Relaxed crystal structures

In4S3 (Pnnm), relaxed in r2SCAN:
{"group": "Pnnm", "cell": {"a": 15.274, "b": 12.223, "c": 3.917}, "sites": [["In", "4g", 0.7077, 0.3381, 0], ["In", "4g", 0.8092, 0.5291, 0], ["In", "4g", 0.9667, 0.6425, 0], ["In", "4g", 0.4247, 0.391, 0], ["S", "4g", 0.9009, 0.8392, 0], ["S", "4g", 0.7671, 0.1434, 0], ["S", "4g", 0.4308, 0.1624, 0]]}

InS (C2/c), relaxed in r2SCAN:
{"group": "C2/c", "cell": {"a": 11.199, "b": 10.974, "c": 15.05, "beta": 104.29}, "sites": [["In", "8f", 0.4139, 0.1921, 0.1227], ["In", "8f", 0.1794, 0.0609, 0.6231], ["In", "8f", 0.4095, 0.1681, 0.8473], ["In", "8f", 0.155, 0.0835, 0.3547], ["S", "4e", 0, 0.9513, 0.25], ["S", "4e", 0, 0.4693, 0.25], ["S", "8f", 0.1974, 0.4397, 0.0516], ["S", "8f", 0.2578, 0.2177, 0.2633], ["S", "8f", 0.4451, 0.3003, 0.5447]]}

In6S7 (Pmmn), relaxed in r2SCAN:
{"group": "Pmmn", "origin": 2, "cell": {"a": 25.759, "b": 3.889, "c": 8.382}, "sites": [["In", "4f", 0.1755, 0.25, 0.9271], ["In", "4f", 0.9332, 0.25, 0.8536], ["In", "4f", 0.9501, 0.25, 0.1796], ["S", "2a", 0.25, 0.25, 0.758], ["S", "4f", 0.1033, 0.25, 0.7177], ["S", "4f", 0.0375, 0.25, 0.3189], ["S", "4f", 0.8342, 0.25, 0.8813]]}

In4S3 (Pnma), relaxed in r2SCAN:
{"group": "Pnma", "cell": {"a": 18.07, "b": 3.85, "c": 11.519}, "sites": [["In", "4c", 0.68, 0.25, 0.3913], ["In", "4c", 0.7704, 0.25, 0.5869], ["In", "4c", 0.9254, 0.25, 0.5921], ["In", "4c", 0.437, 0.75, 0.3261], ["S", "4c", 0.9062, 0.25, 0.8561], ["S", "4c", 0.7691, 0.25, 0.2175], ["S", "4c", 0.4831, 0.25, 0.1334]]}

In4S3 (Pnnm), relaxed in r2SCAN:
{"group": "Pnnm", "cell": {"a": 16.916, "b": 11.995, "c": 3.83}, "sites": [["In", "4g", 0.7206, 0.3271, 0], ["In", "4g", 0.8163, 0.5168, 0], ["In", "4g", 0.9524, 0.6481, 0], ["In", "4g", 0.4281, 0.3894, 0.5], ["S", "4g", 0.877, 0.8401, 0], ["S", "4g", 0.7597, 0.124, 0], ["S", "4g", 0.4537, 0.1839, 0]]}

In3S2 (C2/m), relaxed in r2SCAN:
{"group": "C2/m", "cell": {"a": 15.899, "b": 3.903, "c": 11.451, "beta": 126.55}, "sites": [["In", "4i", 0.9165, 0, 0.0135], ["In", "4i", 0.3004, 0, 0.2124], ["In", "4i", 0.1417, 0, 0.3959], ["S", "4i", 0.4568, 0, 0.1934], ["S", "4i", 0.8653, 0, 0.3802]]}

In3S2 (C2/m), relaxed in r2SCAN:
{"group": "C2/m", "cell": {"a": 15.133, "b": 3.87, "c": 9.987, "beta": 103.44}, "sites": [["In", "4i", 0.9192, 0, 0.0473], ["In", "4i", 0.2379, 0, 0.1714], ["In", "4i", 0.1125, 0, 0.4658], ["S", "4i", 0.4112, 0, 0.2122], ["S", "4i", 0.7217, 0, 0.3356]]}

In4S3 (C2/m), relaxed in r2SCAN:
{"group": "C2/m", "cell": {"a": 24.272, "b": 3.881, "c": 10.621, "beta": 113.81}, "sites": [["In", "4i", 0.9976, 0, 0.8661], ["In", "4i", 0.1083, 0, 0.8398], ["In", "4i", 0.5568, 0, 0.493], ["In", "4i", 0.2454, 0, 0.1941], ["S", "4i", 0.6806, 0, 0.9542], ["S", "4i", 0.1253, 0, 0.615], ["S", "4i", 0.4318, 0, 0.7304]]}

In4S3 (P2/m), relaxed in r2SCAN:
{"group": "P2/m", "cell": {"a": 16.289, "b": 3.861, "c": 12.143, "beta": 89.86}, "sites": [["In", "2m", 0.8187, 0, 0.5296], ["In", "2m", 0.9657, 0, 0.6444], ["In", "2n", 0.8005, 0.5, 0.8401], ["In", "2n", 0.9287, 0.5, 0.1064], ["In", "2m", 0.7268, 0, 0.3366], ["In", "2n", 0.7013, 0.5, 0.0299], ["In", "2n", 0.5539, 0.5, 0.1471], ["In", "2n", 0.5732, 0.5, 0.6208], ["S", "2m", 0.903, 0, 0.8436], ["S", "2n", 0.7481, 0.5, 0.644], ["S", "2n", 0.0632, 0.5, 0.665], ["S", "2m", 0.7781, 0, 0.1383], ["S", "2n", 0.6259, 0.5, 0.3406], ["S", "2m", 0.4562, 0, 0.1777]]}

In2S3 (I41/amd), relaxed in r2SCAN:
{"group": "I4_1/amd", "origin": 2, "cell": {"a": 7.678, "c": 32.652}, "sites": [["In", "8e", 0, 0.25, 0.2045], ["In", "8c", 0, 0, 0], ["In", "16h", 0, 0.982, 0.3321], ["S", "16h", 0, 0.9934, 0.2507], ["S", "16h", 0, 0.0118, 0.0778], ["S", "16h", 0, 0.0217, 0.4129]]}
